Relaxed surfaces of Cu3In7 (Im-3m)

Miller indices refer to the conventional cell with roughly a = 9.6 Å. A slab's termination, or an adsorbate's site, needn't be the most stable one. Unless it was free, the lattice is the bulk crystal's, which may come from another functional.

A (211) slab (18 Cu and 42 In atoms), relaxed in r2SCAN with the first 20 atoms held:
60
Lattice="8.1624 0 0 0 13.3291 0 0 0 24.9214" pbc="T T F"
In 4.081 3.332 11.018
In 2.657 6.665 11.018
In 5.505 6.665 11.018
In 4.081 9.997 11.018
In 6.802 1.666 11.98
In 6.802 11.663 11.98
Cu 0.814 0 12.169
In 0.886 4.495 12.27
In 0.886 8.834 12.27
In 3.607 0 12.36
Cu 6.255 4.329 12.366
Cu 6.255 9 12.366
Cu 4.628 2.336 13.517
In 7.277 6.665 13.523
Cu 4.628 10.994 13.517
In 1.835 2.17 13.613
In 1.835 11.159 13.613
Cu 1.907 6.665 13.715
In 4.081 4.998 13.904
In 4.081 8.331 13.904
In 1.019 3.488 7.076
In 1.019 9.841 7.076
In 7.679 0 7.24
In 2.47 0 7.483
In 6.002 2.294 8.002
In 6.002 11.035 8.002
In 4.114 4.989 8.103
In 4.114 8.34 8.103
In 0.915 6.665 8.275
Cu 6.221 6.665 8.509
Cu 3.354 2.381 8.608
Cu 3.354 10.948 8.608
In 4.619 0 9.646
Cu 1.922 4.361 9.716
In 7.274 4.427 9.7
In 7.274 8.902 9.7
Cu 1.922 8.968 9.716
Cu 7.341 0 10.008
In 1.157 1.76 9.979
In 1.157 11.57 9.979
In 5.399 0 14.744
In 6.974 3.315 14.691
In 6.974 10.014 14.691
In 0.132 0 14.905
Cu 3.461 6.665 15.847
In 3.666 2.236 16.221
Cu 0.859 2.281 16.238
Cu 0.859 11.048 16.238
In 3.666 11.093 16.221
In 1.799 4.81 16.537
In 7.437 6.665 16.544
In 1.799 8.52 16.537
Cu 7.511 4.096 17.095
In 4.987 4.838 17.091
In 4.987 8.491 17.091
Cu 7.511 9.233 17.095
Cu 4.679 0 17.281
In 1.9 0 17.465
In 6.721 1.652 17.661
In 6.721 11.677 17.661

A (211) slab (18 Cu and 42 In atoms), relaxed in r2SCAN with the first 24 atoms held:
60
Lattice="8.1624 0 0 0 13.3291 0 0 0 25.8834" pbc="T T F"
In 4.081 3.332 11.018
In 2.657 6.665 11.018
In 5.505 6.665 11.018
In 4.081 9.997 11.018
In 6.802 1.666 11.98
In 6.802 11.663 11.98
Cu 0.814 0 12.169
In 0.886 4.495 12.27
In 0.886 8.834 12.27
In 3.607 0 12.36
Cu 6.255 4.329 12.366
Cu 6.255 9 12.366
Cu 4.628 2.336 13.517
In 7.277 6.665 13.523
Cu 4.628 10.994 13.517
In 1.835 2.17 13.613
In 1.835 11.159 13.613
Cu 1.907 6.665 13.715
In 4.081 4.998 13.904
In 4.081 8.331 13.904
In 0.063 0 14.866
In 5.378 0 14.866
In 6.802 3.332 14.866
In 6.802 9.997 14.866
In 0.919 2.808 7.317
In 2.605 13.32 7.288
In 4.189 8.346 8.124
In 6.068 11.18 8.114
In 4.261 4.916 8.157
In 6.223 2.047 8.338
In 0.948 6.636 8.39
Cu 6.282 6.664 8.525
Cu 3.49 2.335 8.607
Cu 3.409 10.949 8.648
In 0.846 11.432 9.105
Cu 1.929 4.253 9.591
In 7.319 4.445 9.714
In 7.309 8.858 9.702
Cu 1.95 8.995 9.658
In 4.59 13.273 9.674
Cu 7.361 13.323 9.954
In 1.468 1.438 10.093
In 1.253 5.227 15.79
Cu 3.522 6.671 15.929
In 3.564 2.219 16.17
In 6.293 6.721 16.209
Cu 0.771 10.998 16.225
In 3.574 11.136 16.181
Cu 0.791 2.412 16.293
In 1.875 8.562 16.779
Cu 7.474 9.045 17.235
Cu 7.393 4.33 17.276
Cu 4.601 0.001 17.359
In 1.772 0.028 17.493
In 4.66 4.618 17.545
In 6.622 1.749 17.726
In 4.815 8.813 17.769
In 6.694 11.647 17.76
In 1.802 3.857 18.566
In 0.116 6.673 18.596

A (110) slab (12 Cu and 28 In atoms), relaxed in r2SCAN:
40
Lattice="8.1624 0 0 -2.7208 7.6956 0 0 0 27.6691" pbc="T T F"
In 4.081 0 7.595
In 1.712 2.533 8.113
In 3.73 5.162 8.113
Cu 4.44 2.461 8.413
Cu 1.002 5.234 8.413
In 6.965 1.274 8.598
In -1.524 6.422 8.598
Cu 0.761 1.081 10.503
In 0.09 3.849 10.475
In 5.352 3.846 10.475
Cu 4.681 6.614 10.503
In 3.46 1.324 10.608
In 1.981 6.372 10.608
In 6.721 1.027 12.03
In -1.28 6.669 12.03
In 1.789 2.645 12.702
In 3.652 5.05 12.702
Cu 4.626 2.489 12.892
Cu 0.815 5.207 12.892
In -1.36 3.848 13.812
In 4.081 0 13.857
Cu 6.257 1.359 14.777
Cu -0.815 6.336 14.777
In 0.931 1.202 14.967
In 4.51 6.493 14.967
In 4.162 2.821 15.64
In 1.28 4.875 15.64
In -0.74 2.524 17.061
In 6.181 5.172 17.061
In 5.531 0.002 17.194
Cu 1.96 2.767 17.166
Cu 3.482 4.929 17.166
In -0.09 7.694 17.194
In 3.918 2.574 19.071
In 1.524 5.121 19.071
Cu 6.444 1.387 19.256
Cu -1.002 6.309 19.256
In 1.009 1.314 19.556
In 4.432 6.381 19.556
In -1.36 3.848 20.074

A (111) slab (24 Cu and 56 In atoms), relaxed in r2SCAN with the first 38 atoms held:
80
Lattice="13.3291 0 0 6.6646 11.5434 0 0 0 25.0963" pbc="T T F"
Cu 6.665 1.151 10.641
Cu 4.329 5.196 10.641
Cu 9 5.196 10.641
In 2.17 1.253 10.713
In 11.159 1.253 10.713
In 6.665 9.038 10.713
In 11.663 4.81 11.188
In 14.995 4.81 11.188
In 9.997 7.696 11.188
In 16.661 7.696 11.188
In 11.663 10.581 11.188
In 14.995 10.581 11.188
In 4.495 2.595 11.662
In 8.834 2.595 11.662
Cu 13.329 2.697 11.734
In 6.665 6.353 11.662
Cu 9 10.195 11.734
Cu 17.658 10.195 11.734
In 0 0 12.485
In 13.329 7.696 12.612
In 6.665 1.342 13.434
Cu 13.329 4.999 13.362
In 4.495 5.1 13.434
In 8.834 5.1 13.434
Cu 10.994 9.044 13.362
Cu 15.665 9.044 13.362
In 3.332 0 13.909
In 9.997 0 13.909
In 1.666 2.886 13.909
In 11.663 2.886 13.909
In 4.998 8.658 13.909
In 8.331 8.658 13.909
In 11.159 6.443 14.383
In 15.499 6.443 14.383
In 13.329 10.201 14.383
Cu 4.329 2.499 14.455
Cu 9 2.499 14.455
Cu 6.665 6.545 14.455
In 0 0 7.177
In 13.329 5.38 7.958
In 11.324 8.854 7.958
In 15.335 8.854 7.958
Cu 2.311 1.334 8.119
Cu 11.018 1.334 8.119
Cu 6.665 8.875 8.119
In 4.926 0.849 8.392
In 8.403 0.849 8.392
In 3.198 3.841 8.392
In 10.131 3.841 8.392
In 4.937 6.853 8.392
In 8.392 6.853 8.392
In 13.329 2.564 8.829
In 8.885 10.261 8.829
In 17.773 10.261 8.829
Cu 10.965 6.331 9.1
Cu 15.693 6.331 9.1
Cu 13.329 10.425 9.1
In 6.665 3.848 9.602
In 13.329 7.696 9.826
In 0 0 15.27
In 6.665 3.848 15.494
Cu 2.364 1.365 15.997
Cu 10.965 1.365 15.997
Cu 6.665 8.814 15.997
In 13.329 5.131 16.268
In 11.109 8.978 16.268
In 15.55 8.978 16.268
In 4.937 0.843 16.705
In 8.392 0.843 16.705
In 3.198 3.854 16.705
In 10.131 3.854 16.705
In 4.926 6.846 16.705
In 8.403 6.846 16.705
Cu 11.018 6.361 16.978
Cu 15.64 6.361 16.978
Cu 13.329 10.364 16.978
In 13.329 2.316 17.138
In 8.67 10.385 17.138
In 17.988 10.385 17.138
In 13.329 7.696 17.92

A (321) slab (30 Cu and 70 In atoms), relaxed in r2SCAN:
100
Lattice="8.1624 0 0 -2.7208 20.3606 0 0 0 26.1814" pbc="T T F"
In 1.749 7.809 6.944
In 6.591 2.2 7.185
Cu 4.316 8.195 7.427
In 6.312 12.516 7.542
In 6.909 8.421 7.595
In -1.225 17.775 7.646
In 0.549 14.441 7.664
Cu -1.977 15.235 7.7
In -0.11 5.413 7.86
In 4.993 5.694 7.953
In 1.447 0.627 8.14
In 3.817 10.64 8.124
In 3.745 14.421 8.138
In 3.612 19.384 8.071
Cu 0.811 19.32 8.343
In 3.319 3.32 8.391
Cu 2.082 12.519 8.608
In 1.835 16.913 8.888
Cu 4.668 16.886 8.899
Cu 0.632 3.049 8.96
In 0.534 10.532 9.058
Cu 0.557 7.875 9.696
In 4.553 0.981 9.782
Cu 7.342 1.053 9.793
In 3.262 7.653 9.767
In -1.406 15.47 10.195
In 6.547 3.636 10.322
In 1.74 5.16 10.321
In 6.448 12.177 10.547
Cu 3.72 12.274 10.47
In 5.401 18.894 10.626
Cu 4.491 5.321 10.732
In 6.512 7.02 10.81
In 1.479 13.719 10.84
In 0.146 18.773 10.851
Cu -0.891 9.608 11.227
In 1.307 1.749 11.259
In 4.511 9.807 11.279
In 3.648 16.505 11.418
Cu 0.9 16.232 11.654
In 1.303 8.486 12.21
In 6.339 0.344 12.302
In 3.991 3.231 12.296
Cu 3.566 0.55 12.381
In 4.682 14.005 12.419
Cu -0.7 14.139 12.418
Cu 6.151 4.912 12.814
In 0.733 4.958 12.964
In 4.033 6.581 13.038
In -0.096 11.575 13.097
In 2.817 11.695 13.084
In -1.313 16.688 13.144
In 1.988 18.311 13.218
Cu 4.732 18.357 13.367
Cu 1.875 2.359 13.8
Cu 3.421 9.13 13.764
In 6.201 9.265 13.762
In 7.265 2.564 13.88
In -1.271 20.038 13.885
In 1.417 14.783 13.971
Cu 1.821 7.038 14.528
In 7.235 6.764 14.763
In 4.135 1.16 14.922
In -1.79 13.462 14.903
Cu 3.611 13.661 14.955
In 2.575 4.496 15.331
In 1.242 9.551 15.342
In 4.371 16.249 15.371
Cu -1.771 17.948 15.45
In 5.482 4.375 15.556
In 4.435 11.092 15.635
Cu -0.999 10.995 15.711
In 0.981 18.109 15.861
In 4.336 19.634 15.86
In 4.126 7.8 15.986
In 0.888 1.928 16.4
Cu 6.262 1.856 16.389
In -0.542 15.616 16.415
Cu 2.164 15.395 16.486
In 2.187 12.737 17.123
Cu 2.089 20.221 17.221
In 0.886 6.356 17.294
Cu 6.215 6.383 17.283
Cu 0.639 10.75 17.573
Cu 1.91 3.949 17.838
In -0.598 19.949 17.79
In 3.994 2.282 18.041
In -1.024 8.848 18.043
In 7.272 3.885 18.11
In -1.096 12.629 18.058
In -2.272 17.575 18.229
In 2.831 17.856 18.321
In 3.946 5.494 18.535
Cu 4.697 8.034 18.482
In 2.172 8.828 18.518
In 4.571 10.753 18.64
In 3.974 14.848 18.586
Cu -1.596 15.074 18.754
In 7.013 0.708 18.997
In 0.971 15.46 19.238

A (332) slab (36 Cu and 84 In atoms), relaxed in r2SCAN with the first 47 atoms held:
120
Lattice="13.3291 0 0 0 15.6298 0 0 0 26.4967" pbc="T T F"
In 4.998 2.131 11.09
In 8.331 2.131 11.09
In 0 8.988 11.195
Cu 0 14.063 11.189
In 4.495 14.176 11.242
In 8.834 14.176 11.242
In 0 3.734 11.289
In 2.17 0.033 11.943
In 11.159 0.033 11.943
In 6.665 10.475 11.896
Cu 6.665 0.146 11.996
In 6.665 5.221 11.99
In 1.666 12.078 12.095
In 11.663 12.078 12.095
Cu 4.329 6.679 12.494
Cu 9 6.679 12.494
In 3.332 9.236 12.597
In 9.997 9.236 12.597
Cu 4.329 11.792 12.7
Cu 9 11.792 12.7
In 1.666 6.394 13.1
In 11.663 6.394 13.1
Cu 6.665 2.696 13.198
In 6.665 13.251 13.205
In 2.17 2.809 13.251
In 11.159 2.809 13.251
In 6.665 7.996 13.298
In 0 14.738 13.906
In 4.495 4.296 13.953
In 8.834 4.296 13.953
Cu 0 4.409 14.006
In 0 9.484 13.999
In 4.998 0.71 14.104
In 8.331 0.71 14.104
Cu 2.336 10.942 14.504
Cu 10.994 10.942 14.504
In 3.332 13.498 14.607
In 9.997 13.498 14.607
Cu 2.336 0.425 14.71
Cu 10.994 0.425 14.71
In 4.998 10.657 15.109
In 8.331 10.657 15.109
In 0 1.883 15.214
Cu 0 6.959 15.208
In 4.495 7.071 15.261
In 8.834 7.071 15.261
In 0 12.259 15.308
In 4.435 5.798 7.496
In 8.895 5.798 7.496
Cu 0 5.448 7.595
In 1.855 7.31 7.74
In 11.474 7.31 7.74
In 6.665 2.089 7.911
In 1.764 3.617 8.029
In 11.565 3.617 8.029
In 6.665 12.262 8.029
In 3.542 0.694 8.448
In 9.787 0.694 8.448
Cu 6.665 7.243 8.429
Cu 4.353 13.769 8.678
Cu 8.977 13.769 8.678
Cu 4.303 3.285 8.775
Cu 9.027 3.285 8.775
In 1.852 10.014 8.912
In 11.477 10.014 8.912
In 1.722 13.486 9.003
In 11.607 13.486 9.003
In 6.665 15.086 9.108
In 6.665 4.702 9.2
Cu 6.665 9.798 9.287
In 0 0.913 9.684
In 4.59 8.185 9.656
In 8.739 8.185 9.656
In 4.379 11.318 9.852
In 8.95 11.318 9.852
Cu 0 11.626 10.044
In 0 6.275 10.074
Cu 2.323 2.395 10.489
Cu 11.006 2.395 10.489
In 3.367 5.03 10.581
In 9.962 5.03 10.581
Cu 2.343 7.517 10.77
Cu 10.986 7.517 10.77
In 6.665 3.453 15.933
In 2.1 8.544 15.888
In 11.229 8.544 15.888
In 6.665 13.812 15.965
In 1.638 4.901 16.065
In 11.691 4.901 16.065
Cu 6.665 8.655 16.055
Cu 4.315 15.181 16.441
Cu 9.015 15.181 16.441
Cu 4.298 4.736 16.638
Cu 9.031 4.736 16.638
In 3.249 1.901 16.902
In 10.08 1.901 16.902
Cu 6.665 11.159 17.143
In 6.665 0.86 17.434
In 2.228 11.354 17.351
In 11.101 11.354 17.351
In 6.665 6.229 17.542
In 1.801 14.712 17.53
In 11.528 14.712 17.53
Cu 0 12.789 17.858
In 4.662 12.867 17.963
In 8.667 12.867 17.963
In 0 7.508 18.132
In 0 1.951 18.187
In 4.882 9.361 18.155
In 8.447 9.361 18.155
Cu 2.486 3.906 18.331
Cu 10.843 3.906 18.331
Cu 2.28 8.918 18.477
Cu 11.049 8.918 18.477
In 3.151 6.443 18.674
In 10.178 6.443 18.674
In 5.131 3.555 19.053
In 8.198 3.555 19.053
In 0 4.746 19.058
In 0 10.36 19.169
